Relaxed structures from a DFT study of Zr(NMe2)4 adsorbed on TiN(111), with a full layer of NH in the places of the next N

They can include metastable forms and reference structures, such as a clean host or a free molecule. Learned potentials proposed many of the starting structures, and made any amorphous part.

A slab (C8H43N80O19Ti76Zr), relaxed in rev-vdW-DF2 with the first 76 atoms held:
227
Lattice="13.0385 0 0 -6.5193 11.2917 0 0 0 34.0476" pbc="T T F"
O 1.715 0.198 5.007
O 6.863 0.792 5.007
O 12.009 1.387 5.007
O 4.118 1.981 5.007
O 9.264 2.576 5.007
O 1.373 3.169 5.007
O 6.519 3.764 5.007
O -1.373 4.358 5.007
O 3.774 4.953 5.007
O 8.921 5.547 5.007
O 1.029 6.142 5.007
O 6.177 6.735 5.007
O -1.715 7.329 5.007
O 3.431 7.924 5.007
O -4.46 8.518 5.007
O 0.686 9.113 5.007
O 5.833 9.707 5.007
O -2.059 10.301 5.007
O 3.088 10.895 5.007
Ti 3.431 0.397 5.958
Ti 8.578 0.99 5.958
Ti 0.686 1.585 5.958
Ti 5.833 2.179 5.958
Ti 10.979 2.773 5.958
Ti 3.088 3.368 5.958
Ti 8.234 3.962 5.958
Ti 0.344 4.556 5.958
Ti 5.49 5.15 5.958
Ti -2.401 5.745 5.958
Ti 2.745 6.339 5.958
Ti 7.892 6.934 5.958
Ti 0 7.527 5.958
Ti 5.147 8.122 5.958
Ti -2.745 8.716 5.958
Ti 2.401 9.311 5.958
Ti -5.49 9.905 5.958
Ti -0.344 10.5 5.958
Ti 4.804 11.094 5.958
N 0 0 7.18
N 5.147 0.595 7.18
N 10.293 1.189 7.18
N 2.401 1.782 7.18
N 7.549 2.377 7.18
N -0.344 2.971 7.18
N 4.804 3.566 7.18
N 9.951 4.16 7.18
N 2.059 4.755 7.18
N 7.205 5.348 7.18
N -0.686 5.943 7.18
N 4.46 6.537 7.18
N -3.431 7.132 7.18
N 1.715 7.726 7.18
N 6.863 8.321 7.18
N -1.029 8.915 7.18
N 4.118 9.508 7.18
N -3.774 10.103 7.18
N 1.373 10.697 7.18
Ti 1.715 0.198 8.401
Ti 6.863 0.792 8.401
Ti 12.009 1.387 8.401
Ti 4.118 1.981 8.401
Ti 9.264 2.576 8.401
Ti 1.373 3.169 8.401
Ti 6.519 3.764 8.401
Ti -1.373 4.358 8.401
Ti 3.774 4.953 8.401
Ti 8.921 5.547 8.401
Ti 1.029 6.142 8.401
Ti 6.177 6.735 8.401
Ti -1.715 7.329 8.401
Ti 3.431 7.924 8.401
Ti -4.46 8.518 8.401
Ti 0.686 9.113 8.401
Ti 5.833 9.707 8.401
Ti -2.059 10.301 8.401
Ti 3.088 10.895 8.401
N 3.431 0.397 9.623
N 8.58 0.991 9.622
N 0.687 1.585 9.624
N 5.832 2.18 9.622
N 10.98 2.773 9.623
N 3.088 3.368 9.623
N 8.235 3.963 9.623
N 0.343 4.556 9.623
N 5.49 5.151 9.623
N -2.402 5.745 9.623
N 2.745 6.34 9.623
N 7.892 6.933 9.622
N 0 7.528 9.623
N 5.147 8.122 9.622
N -2.744 8.716 9.623
N 2.402 9.311 9.623
N -5.489 9.906 9.622
N -0.343 10.498 9.622
N 4.804 11.094 9.623
Ti 5.149 0.594 10.844
Ti 10.296 1.189 10.85
Ti 2.404 1.784 10.848
Ti 7.549 2.377 10.844
Ti -0.342 2.97 10.849
Ti 4.804 3.568 10.85
Ti 9.951 4.16 10.847
Ti 2.062 4.755 10.849
Ti 7.208 5.349 10.846
Ti -0.686 5.945 10.849
Ti 4.463 6.538 10.849
Ti -3.431 7.133 10.85
Ti 1.716 7.727 10.847
Ti 6.864 8.321 10.845
Ti -1.028 8.913 10.85
Ti 4.118 9.508 10.846
Ti -3.773 10.105 10.847
Ti 1.374 10.699 10.844
Ti 0.001 0 10.851
N 1.717 0.199 12.067
N 6.863 0.793 12.061
N 12.01 1.387 12.072
N 4.115 1.982 12.066
N 9.266 2.577 12.066
N 1.375 3.169 12.068
N 6.521 3.765 12.065
N -1.374 4.357 12.066
N 3.775 4.952 12.07
N 8.921 5.545 12.066
N 1.029 6.143 12.066
N 6.177 6.735 12.065
N -1.715 7.33 12.07
N 3.431 7.925 12.066
N -4.46 8.519 12.065
N 0.687 9.11 12.066
N 5.833 9.707 12.065
N -2.06 10.302 12.064
N 3.089 10.894 12.065
Ti 3.433 0.396 13.299
Ti 8.574 0.992 13.286
Ti 0.686 1.584 13.301
Ti 5.834 2.177 13.287
Ti 10.984 2.775 13.309
Ti 3.085 3.373 13.311
Ti 8.235 3.962 13.3
Ti 0.345 4.557 13.293
Ti 5.489 5.152 13.3
Ti -2.4 5.746 13.298
Ti 2.747 6.34 13.297
Ti 7.887 6.933 13.292
Ti -0.001 7.523 13.312
Ti 5.149 8.128 13.293
Ti -2.743 8.714 13.3
Ti 2.402 9.312 13.3
Ti -5.484 9.901 13.292
Ti -0.341 10.503 13.286
Ti 4.806 11.096 13.302
N 5.149 0.594 14.378
N 10.287 1.187 14.373
N 2.402 1.782 14.385
N 7.548 2.375 14.378
N -0.341 2.975 14.382
N 4.809 3.562 14.373
N 9.951 4.16 14.386
N 2.056 4.755 14.381
N 7.205 5.349 14.383
N -0.684 5.94 14.381
N 4.462 6.54 14.378
N -3.434 7.13 14.378
N 1.717 7.725 14.386
N 6.863 8.32 14.38
N -1.027 8.921 14.372
N 4.119 9.51 14.384
N -3.773 10.102 14.383
N 1.372 10.699 14.378
N -6.516 11.289 14.38
H 5.162 0.592 15.402
H 10.229 1.174 15.393
H 2.409 1.782 15.409
H 7.545 2.368 15.402
H -0.276 2.984 15.406
H 4.846 3.526 15.394
H 9.958 4.168 15.41
H 2.011 4.832 15.404
H 7.205 5.349 15.407
H -0.718 5.863 15.404
H 4.484 6.577 15.401
H -3.478 7.123 15.401
H 1.727 7.714 15.409
H 6.866 8.317 15.404
H -1.008 8.972 15.392
H 4.122 9.508 15.408
H -3.769 10.095 15.407
H 1.37 10.704 15.402
H -6.486 11.237 15.401
H 11.846 1.189 16.709
H -1.809 7.597 16.73
H 4.031 4.904 16.751
H 3.197 3.404 17.193
H -0.092 7.63 17.172
H 1.288 1.081 17.271
H 10.904 2.571 17.309
H -3.178 5.542 17.34
H 2.992 7.094 17.327
C 3.436 4.418 17.549
C -1.089 7.33 17.529
C 11.706 1.865 17.575
N 2.228 5.171 17.831
N -1.132 5.912 17.82
N -0.108 2.572 17.894
C 0.987 1.656 18.172
C -2.471 5.485 18.195
C 2.548 6.545 18.185
Zr 0.318 4.532 18.346
H 11.359 1.248 18.429
H 4.089 4.332 18.444
H -1.344 7.943 18.421
H 1.88 2.2 18.53
H -2.471 4.438 18.55
H 1.646 7.102 18.489
H 0.717 0.924 18.96
H -2.886 6.104 19.017
H 3.27 6.601 19.026
N 0.209 4.553 20.42
H 0.356 6.664 20.446
H -0.009 2.485 20.769
C 0.282 5.81 21.14
C 0.067 3.43 21.325
H 1.161 5.855 21.816
H -0.619 5.977 21.767
H 0.928 3.347 22.022
H -0.844 3.525 21.954

A slab (C8H43N80O19Ti76Zr), relaxed in vdW-DF2 with the first 76 atoms held:
227
Lattice="13.3432 0 0 -6.6716 11.5556 0 0 0 34.8432" pbc="T T F"
O 1.756 0.203 5.124
O 7.023 0.811 5.124
O 12.289 1.419 5.124
O 4.214 2.027 5.124
O 9.48 2.636 5.124
O 1.405 3.243 5.124
O 6.671 3.852 5.124
O -1.405 4.46 5.124
O 3.862 5.069 5.124
O 9.13 5.676 5.124
O 1.054 6.285 5.124
O 6.321 6.893 5.124
O -1.756 7.5 5.124
O 3.511 8.109 5.124
O -4.564 8.717 5.124
O 0.702 9.326 5.124
O 5.97 9.933 5.124
O -2.107 10.542 5.124
O 3.16 11.15 5.124
Ti 3.511 0.406 6.098
Ti 8.778 1.014 6.098
Ti 0.702 1.622 6.098
Ti 5.97 2.23 6.098
Ti 11.236 2.838 6.098
Ti 3.16 3.446 6.098
Ti 8.427 4.055 6.098
Ti 0.351 4.663 6.098
Ti 5.618 5.271 6.098
Ti -2.457 5.879 6.098
Ti 2.809 6.487 6.098
Ti 8.076 7.096 6.098
Ti 0 7.703 6.098
Ti 5.267 8.312 6.098
Ti -2.809 8.92 6.098
Ti 2.458 9.529 6.098
Ti -5.618 10.136 6.098
Ti -0.352 10.745 6.098
Ti 4.916 11.353 6.098
N 0 0 7.348
N 5.268 0.609 7.348
N 10.534 1.216 7.348
N 2.458 1.824 7.348
N 7.725 2.433 7.348
N -0.352 3.041 7.348
N 4.916 3.649 7.348
N 10.183 4.257 7.348
N 2.107 4.866 7.348
N 7.373 5.473 7.348
N -0.702 6.082 7.348
N 4.564 6.69 7.348
N -3.511 7.299 7.348
N 1.756 7.906 7.348
N 7.023 8.515 7.348
N -1.054 9.123 7.348
N 4.214 9.73 7.348
N -3.862 10.339 7.348
N 1.405 10.947 7.348
Ti 1.756 0.203 8.597
Ti 7.023 0.811 8.597
Ti 12.289 1.419 8.597
Ti 4.214 2.027 8.597
Ti 9.48 2.636 8.597
Ti 1.405 3.243 8.597
Ti 6.671 3.852 8.597
Ti -1.405 4.46 8.597
Ti 3.862 5.069 8.597
Ti 9.13 5.676 8.597
Ti 1.054 6.285 8.597
Ti 6.321 6.893 8.597
Ti -1.756 7.5 8.597
Ti 3.511 8.109 8.597
Ti -4.564 8.717 8.597
Ti 0.702 9.326 8.597
Ti 5.97 9.933 8.597
Ti -2.107 10.542 8.597
Ti 3.16 11.15 8.597
N 3.511 0.405 9.847
N 8.78 1.014 9.846
N 0.703 1.621 9.847
N 5.969 2.231 9.846
N 11.236 2.838 9.847
N 3.161 3.446 9.847
N 8.428 4.055 9.847
N 0.351 4.663 9.847
N 5.618 5.271 9.847
N -2.458 5.879 9.847
N 2.81 6.488 9.847
N 8.076 7.095 9.847
N 0 7.704 9.847
N 5.267 8.312 9.847
N -2.808 8.92 9.847
N 2.458 9.528 9.847
N -5.617 10.136 9.847
N -0.351 10.744 9.846
N 4.916 11.353 9.847
Ti 5.269 0.607 11.097
Ti 10.536 1.216 11.103
Ti 2.46 1.825 11.101
Ti 7.725 2.432 11.098
Ti -0.351 3.038 11.1
Ti 4.916 3.651 11.103
Ti 10.183 4.256 11.101
Ti 2.11 4.866 11.1
Ti 7.376 5.473 11.1
Ti -0.703 6.084 11.101
Ti 4.567 6.691 11.102
Ti -3.512 7.299 11.103
Ti 1.756 7.907 11.101
Ti 7.024 8.514 11.099
Ti -1.052 9.121 11.103
Ti 4.213 9.73 11.1
Ti -3.861 10.34 11.1
Ti 1.406 10.949 11.097
Ti -6.671 11.554 11.103
N 1.757 0.203 12.346
N 7.023 0.811 12.341
N 12.29 1.419 12.349
N 4.213 2.027 12.345
N 9.482 2.636 12.345
N 1.407 3.242 12.344
N 6.673 3.853 12.344
N -1.406 4.458 12.343
N 3.863 5.068 12.348
N 9.13 5.675 12.346
N 1.053 6.287 12.343
N 6.321 6.892 12.346
N -1.755 7.5 12.349
N 3.511 8.11 12.345
N -4.564 8.717 12.345
N 0.703 9.323 12.346
N 5.969 9.933 12.345
N -2.108 10.542 12.344
N 3.16 11.148 12.344
Ti 3.513 0.405 13.615
Ti 8.776 1.014 13.604
Ti 0.702 1.621 13.615
Ti 5.97 2.228 13.605
Ti 11.241 2.839 13.624
Ti 3.158 3.451 13.625
Ti 8.427 4.054 13.616
Ti 0.352 4.662 13.6
Ti 5.617 5.272 13.616
Ti -2.456 5.88 13.615
Ti 2.81 6.487 13.612
Ti 8.073 7.094 13.612
Ti 0 7.698 13.627
Ti 5.269 8.317 13.612
Ti -2.807 8.918 13.615
Ti 2.458 9.529 13.616
Ti -5.613 10.133 13.61
Ti -0.349 10.747 13.604
Ti 4.917 11.354 13.616
N 5.269 0.608 14.692
N 10.529 1.215 14.688
N 2.458 1.825 14.698
N 7.725 2.431 14.692
N -0.348 3.043 14.692
N 4.92 3.645 14.688
N 10.185 4.256 14.699
N 2.102 4.866 14.691
N 7.374 5.473 14.697
N -0.7 6.075 14.69
N 4.565 6.692 14.694
N -3.512 7.297 14.694
N 1.756 7.904 14.7
N 7.024 8.514 14.695
N -1.051 9.127 14.688
N 4.214 9.731 14.697
N -3.861 10.338 14.697
N 1.404 10.948 14.692
N -6.669 11.553 14.693
H 5.278 0.607 15.712
H 10.491 1.206 15.706
H 2.461 1.819 15.718
H 7.722 2.425 15.712
H -0.295 3.056 15.71
H 4.949 3.623 15.706
H 10.186 4.261 15.719
H 2.061 4.922 15.708
H 7.374 5.474 15.717
H -0.709 6 15.707
H 4.573 6.714 15.713
H -3.533 7.297 15.713
H 1.768 7.895 15.72
H 7.025 8.513 15.715
H -1.039 9.163 15.706
H 4.216 9.729 15.717
H -3.859 10.334 15.716
H 1.402 10.952 15.712
H 6.689 11.521 15.711
H 12.113 1.264 17.122
H -1.588 7.694 17.139
H 4.043 4.977 17.171
H 3.179 3.487 17.547
H 1.262 1.022 17.583
H -3.133 5.753 17.645
H 0.091 7.61 17.676
H 11.257 2.651 17.8
C 12.03 1.907 18.008
C 3.47 4.459 17.953
H 3.102 7.176 17.969
C -0.937 7.387 17.969
N -0.033 2.561 18.314
N 2.287 5.238 18.346
N -1.096 5.956 18.264
C 1.039 1.569 18.512
C -2.504 5.626 18.54
H 11.69 1.279 18.846
H 1.965 2.053 18.84
H 4.15 4.291 18.805
Zr 0.355 4.548 18.836
C 2.681 6.583 18.797
H -1.197 8.013 18.839
H -2.604 4.586 18.869
H 1.819 7.136 19.187
H 0.765 0.829 19.279
H -2.922 6.262 19.336
H 3.436 6.542 19.597
N 0.188 4.552 20.941
H 0.077 6.668 21.03
H 0.257 2.462 21.257
C 0.104 5.805 21.703
C 0.205 3.388 21.833
H -0.806 5.841 22.322
H 0.964 5.935 22.378
H -0.703 3.344 22.456
H 1.067 3.41 22.519
